Relaxed surfaces of ZrTa3N6 (Ia-3)

Miller indices refer to the conventional cell with roughly a = 9.9 Å. A slab's termination, or an adsorbate's site, needn't be the most stable one. Unless it was free, the lattice is the bulk crystal's, which may come from another functional.

A (111) slab (72 N, 36 Ta and 12 Zr atoms), relaxed in RPBE:
120
Lattice="14.0517 0 0 7.0258 12.1691 0 0 0 22.8" pbc="T T F"
N 14.208 2.12 7.524
N 8.783 10.973 7.524
N 19.163 11.245 7.524
N 6.848 2.233 7.916
N 8.694 4.814 7.916
N 12.299 4.828 7.89
N 5.536 5.122 7.916
N 17.773 8.237 7.89
N 12.083 11.273 7.89
Zr 0 0 8.036
N 3.637 1.761 7.96
N 10.708 2.269 7.96
N 6.732 8.139 7.96
Ta 8.792 2.86 8.405
Ta 5.106 3.125 8.405
Ta 7.179 6.184 8.405
Zr 6.861 0.068 8.484
Ta 12.723 3.01 8.534
Zr 10.563 5.908 8.484
Zr 3.654 6.194 8.484
Ta 19.135 9.513 8.534
Ta 10.298 11.815 8.534
N 15.536 6.866 8.584
N 12.23 7.451 8.584
N 14.389 10.021 8.584
Ta 10.901 0.341 8.673
Ta 1.871 2.558 8.673
Ta 8.306 9.27 8.673
Ta 13.818 5.98 8.89
Ta 16.015 8.976 8.89
Ta 12.322 9.382 8.89
N 8.879 0.642 9.027
N 3.142 4.159 9.027
N 9.056 7.369 9.027
N 14.44 4.06 9.29
N 10.348 9.803 9.29
N 17.368 10.475 9.29
N 1.531 0.752 9.493
N 12.635 0.95 9.493
N 6.911 10.467 9.493
N 5.357 3.008 10.357
N 8.769 3.135 10.357
N 6.952 6.026 10.357
N 6.706 0.146 10.559
N 10.572 5.734 10.559
N 3.8 6.289 10.559
N 3.853 0.046 10.743
N 12.086 3.314 10.743
N 5.139 8.81 10.743
N 13.803 6.292 10.86
N 15.753 8.808 10.86
N 12.599 9.238 10.86
Ta 8.702 1.04 11.002
Ta 3.576 4.113 11.002
Ta 8.8 7.016 11.002
Ta 2.091 1.052 11.361
Ta 12.096 1.285 11.361
Zr 7.026 4.056 11.4
Zr 14.052 4.056 11.4
Ta 16.008 6.828 11.439
Ta 11.961 7.061 11.439
Ta 6.891 9.833 11.361
Zr 10.539 10.141 11.4
Zr 17.565 10.141 11.4
Ta 14.186 10.449 11.439
Ta 5.252 1.097 11.798
Ta 10.476 4 11.798
Ta 5.35 7.073 11.798
N 14.3 1.821 11.94
N 8.479 11.044 11.94
N 19.376 11.473 11.94
N 16.018 4.799 12.057
N 10.199 8.067 12.057
N 15.939 11.472 12.057
N 10.252 1.824 12.241
N 3.48 2.379 12.241
N 7.346 7.966 12.241
N 7.1 2.086 12.443
N 5.283 4.978 12.443
N 8.695 5.105 12.443
N 15.469 7.162 13.307
N 12.52 7.361 13.307
N 14.166 9.815 13.307
N 13.664 4.053 13.51
N 17.761 9.807 13.51
N 10.73 10.478 13.51
N 4.996 0.744 13.773
N 10.91 3.954 13.773
N 5.172 7.471 13.773
Ta 14.286 2.132 13.91
Ta 8.755 10.9 13.91
Ta 19.114 11.306 13.91
Ta 12.181 5.554 14.127
Ta 17.203 7.772 14.127
Ta 12.771 11.012 14.127
N 1.821 0.662 14.216
N 12.568 1.246 14.216
N 6.688 10.261 14.216
Zr 10.398 1.919 14.316
Zr 3.489 2.205 14.316
Ta 15.381 5.102 14.266
Zr 7.191 8.045 14.316
Ta 10.78 8.467 14.266
Ta 15.994 10.769 14.266
Ta 6.872 1.929 14.395
Ta 8.945 4.987 14.395
Ta 5.26 5.253 14.395
N 17.395 5.843 14.84
N 10.415 6.352 14.84
Zr 14.052 8.113 14.764
N 14.345 12.143 14.84
N 8.516 2.991 14.884
N 5.358 3.299 14.884
N 15.805 3.285 14.91
N 7.204 5.88 14.884
N 8.994 9.008 14.91
N 17.356 12.045 14.91
N 13.895 5.993 15.276
N 15.966 9.037 15.276
N 12.294 9.308 15.276

A (111) slab with H added as an adsorbate (1 H, 72 N, 36 Ta and 12 Zr atoms), relaxed in RPBE with the first 62 atoms held:
121
Lattice="14.0517 0 0 7.0258 12.1691 0 0 0 22.8" pbc="T T F"
N 14.208 2.12 6.274
N 8.783 10.973 6.274
N 19.163 11.245 6.274
N 12.299 4.828 6.64
N 17.773 8.237 6.64
N 12.083 11.273 6.64
N 3.637 1.761 6.71
N 6.848 2.233 6.666
N 10.708 2.269 6.71
N 8.694 4.814 6.666
N 5.536 5.122 6.666
N 6.732 8.139 6.71
Zr 0 0 6.786
Zr 6.861 0.068 7.234
Ta 8.792 2.86 7.155
Ta 5.106 3.125 7.155
Zr 10.563 5.908 7.234
Zr 3.654 6.194 7.234
Ta 7.179 6.184 7.155
Ta 12.723 3.01 7.284
N 15.536 6.866 7.334
N 12.23 7.451 7.334
Ta 19.135 9.513 7.284
N 14.389 10.021 7.334
Ta 10.298 11.815 7.284
Ta 10.901 0.341 7.423
Ta 1.871 2.558 7.423
Ta 8.306 9.27 7.423
Ta 13.818 5.98 7.64
Ta 16.015 8.976 7.64
Ta 12.322 9.382 7.64
N 8.879 0.642 7.777
N 3.142 4.159 7.777
N 9.056 7.369 7.777
N 14.44 4.06 8.04
N 10.348 9.803 8.04
N 17.368 10.475 8.04
N 1.531 0.752 8.243
N 12.635 0.95 8.243
N 6.911 10.467 8.243
N 5.357 3.008 9.107
N 8.769 3.135 9.107
N 6.952 6.026 9.107
N 6.706 0.146 9.309
N 10.572 5.734 9.309
N 3.8 6.289 9.309
N 3.853 0.046 9.493
N 12.086 3.314 9.493
N 5.139 8.81 9.493
N 13.803 6.292 9.61
N 15.753 8.808 9.61
N 12.599 9.238 9.61
Ta 8.702 1.04 9.752
Ta 3.576 4.113 9.752
Ta 8.8 7.016 9.752
Zr 7.026 4.056 10.15
Zr 14.052 4.056 10.15
Zr 10.539 10.141 10.15
Zr 17.565 10.141 10.15
Ta 16.008 6.828 10.189
Ta 11.961 7.061 10.189
Ta 14.186 10.449 10.189
Ta 2.086 1.051 10.112
Ta 12.099 1.287 10.11
Ta 6.879 9.837 10.112
Ta 5.246 1.127 10.515
Ta 10.468 3.993 10.54
Ta 5.354 7.066 10.536
N 14.288 1.81 10.692
N 8.483 11.055 10.695
N 19.389 11.466 10.695
N 16.016 4.8 10.823
N 15.931 11.464 10.83
N 10.191 8.06 10.859
N 10.253 1.82 10.992
N 3.469 2.386 10.987
N 7.345 7.967 10.991
N 7.114 2.092 11.187
N 5.277 4.97 11.192
N 8.691 5.11 11.196
N 15.47 7.169 12.054
N 12.523 7.364 12.061
N 14.123 9.801 12.066
N 13.66 4.043 12.268
N 17.763 9.802 12.266
N 10.744 10.464 12.284
N 4.999 0.758 12.487
N 10.91 3.96 12.516
N 5.167 7.465 12.517
Ta 8.763 10.906 12.649
Ta 14.277 2.133 12.658
Ta 19.116 11.302 12.661
Ta 12.763 11.069 12.84
Ta 12.2 5.545 12.865
Ta 17.211 7.771 12.871
N 1.83 0.657 12.961
N 12.565 1.24 12.978
Ta 15.404 5.092 13.007
Ta 10.678 8.378 12.967
N 6.699 10.267 12.979
Ta 15.991 10.771 12.998
Ta 6.874 1.941 13.132
Zr 10.406 1.918 13.06
Zr 3.485 2.208 13.056
Ta 8.936 4.979 13.141
Ta 5.26 5.248 13.14
Zr 7.155 8.041 13.053
Zr 14.102 8.079 13.493
N 8.518 2.996 13.634
N 5.358 3.293 13.635
N 17.394 5.836 13.586
N 7.198 5.876 13.637
N 10.414 6.354 13.59
N 14.332 12.154 13.584
N 15.809 3.278 13.662
N 8.984 8.956 13.672
N 17.341 12.043 13.656
N 13.91 5.987 14.021
N 15.964 9.031 14.024
N 12.283 9.273 14.12
H 12.041 9.465 15.098
